Relaxed structures: Fr2AsCl5

In Fr2AsCl5, every Fr atom was replaced by Rb or Cs. Each began in the structure of Fr2AsCl5, and the atoms and the lattice relaxed within its symmetry.

Fr2AsCl5 (I4mm), relaxed in vdW-DF-cx (VASP):
{"group": "I4mm", "cell": {"a": 7.686, "c": 9.456}, "sites": [["As", "2a", 0, 0, 0.7575], ["Cl", "2a", 0, 0, 0.9939], ["Cl", "8c", 0.2304, 0.2304, 0.7492], ["Fr", "4b", 0, 0.5, 0.4985]]}

Fr2AsCl5 (I4mm), relaxed in TPSS (VASP):
{"group": "I4mm", "cell": {"a": 8.057, "c": 9.737}, "sites": [["As", "2a", 0, 0, 0.7591], ["Cl", "2a", 0, 0, 0.9883], ["Cl", "8c", 0.2205, 0.2205, 0.7496], ["Fr", "4b", 0, 0.5, 0.4998]]}

Rb2AsCl5 (I4mm), relaxed in PBEsol (our DFT code):
{"group": "I4mm", "cell": {"a": 7.437, "c": 8.838}, "sites": [["As", "2a", 0, 0, 0.7538], ["Cl", "2a", 0, 0, 0.0032], ["Cl", "8c", 0.2359, 0.2359, 0.748], ["Rb", "4b", 0, 0.5, 0.498]]}

Rb2AsCl5 (I4mm), relaxed in vdW-DF-cx (VASP):
{"group": "I4mm", "cell": {"a": 7.434, "c": 8.823}, "sites": [["As", "2a", 0, 0, 0.7514], ["Cl", "2a", 0, 0, 0.0024], ["Cl", "8c", 0.2378, 0.2378, 0.7486], ["Rb", "4b", 0, 0.5, 0.4984]]}

Rb2AsCl5 (I4mm), relaxed in TPSS (VASP):
{"group": "I4mm", "cell": {"a": 7.733, "c": 9.148}, "sites": [["As", "2a", 0, 0, 0.7554], ["Cl", "2a", 0, 0, 0.9978], ["Cl", "8c", 0.2295, 0.2295, 0.7487], ["Rb", "4b", 0, 0.5, 0.4985]]}

Cs2AsCl5 (I4mm), relaxed in PBEsol (our DFT code):
{"group": "I4mm", "cell": {"a": 7.633, "c": 9.246}, "sites": [["As", "2a", 0, 0, 0.7574], ["Cl", "2a", 0, 0, 0.9971], ["Cl", "8c", 0.2301, 0.2301, 0.7485], ["Cs", "4b", 0, 0.5, 0.4983]]}

Cs2AsCl5 (I4mm), relaxed in vdW-DF-cx (VASP):
{"group": "I4mm", "cell": {"a": 7.595, "c": 9.275}, "sites": [["As", "2a", 0, 0, 0.7558], ["Cl", "2a", 0, 0, 0.9964], ["Cl", "8c", 0.233, 0.233, 0.749], ["Cs", "4b", 0, 0.5, 0.4984]]}

Cs2AsCl5 (I4mm), relaxed in TPSS (VASP):
{"group": "I4mm", "cell": {"a": 7.956, "c": 9.579}, "sites": [["As", "2a", 0, 0, 0.7583], ["Cl", "2a", 0, 0, 0.991], ["Cl", "8c", 0.2233, 0.2233, 0.7494], ["Cs", "4b", 0, 0.5, 0.4991]]}

Cs2AsCl5 (I4mm), held on the lattice of Fr2AsCl5, relaxed in r2SCAN (our DFT code):
{"group": "I4mm", "cell": {"a": 7.857, "c": 9.568}, "sites": [["As", "2a", 0, 0, 0.7584], ["Cl", "2a", 0, 0, 0.9894], ["Cl", "8c", 0.2257, 0.2257, 0.7495], ["Cs", "4b", 0, 0.5, 0.4996]]}

Cs2AsCl5 (I4mm), held on the lattice of Fr2AsCl5, relaxed in PBEsol (our DFT code):
{"group": "I4mm", "cell": {"a": 7.751, "c": 9.418}, "sites": [["As", "2a", 0, 0, 0.7588], ["Cl", "2a", 0, 0, 0.9944], ["Cl", "8c", 0.2269, 0.2269, 0.7486], ["Cs", "4b", 0, 0.5, 0.4987]]}

Cs2AsCl5 (I4mm), held on the lattice of Fr2AsCl5, relaxed in vdW-DF-cx (VASP):
{"group": "I4mm", "cell": {"a": 7.688, "c": 9.447}, "sites": [["As", "2a", 0, 0, 0.7573], ["Cl", "2a", 0, 0, 0.9937], ["Cl", "8c", 0.2305, 0.2305, 0.7492], ["Cs", "4b", 0, 0.5, 0.4987]]}

Cs2AsCl5 (I4mm), held on the lattice of Fr2AsCl5, relaxed in TPSS (VASP):
{"group": "I4mm", "cell": {"a": 8.063, "c": 9.735}, "sites": [["As", "2a", 0, 0, 0.7593], ["Cl", "2a", 0, 0, 0.9884], ["Cl", "8c", 0.2206, 0.2206, 0.7496], ["Cs", "4b", 0, 0.5, 0.4995]]}
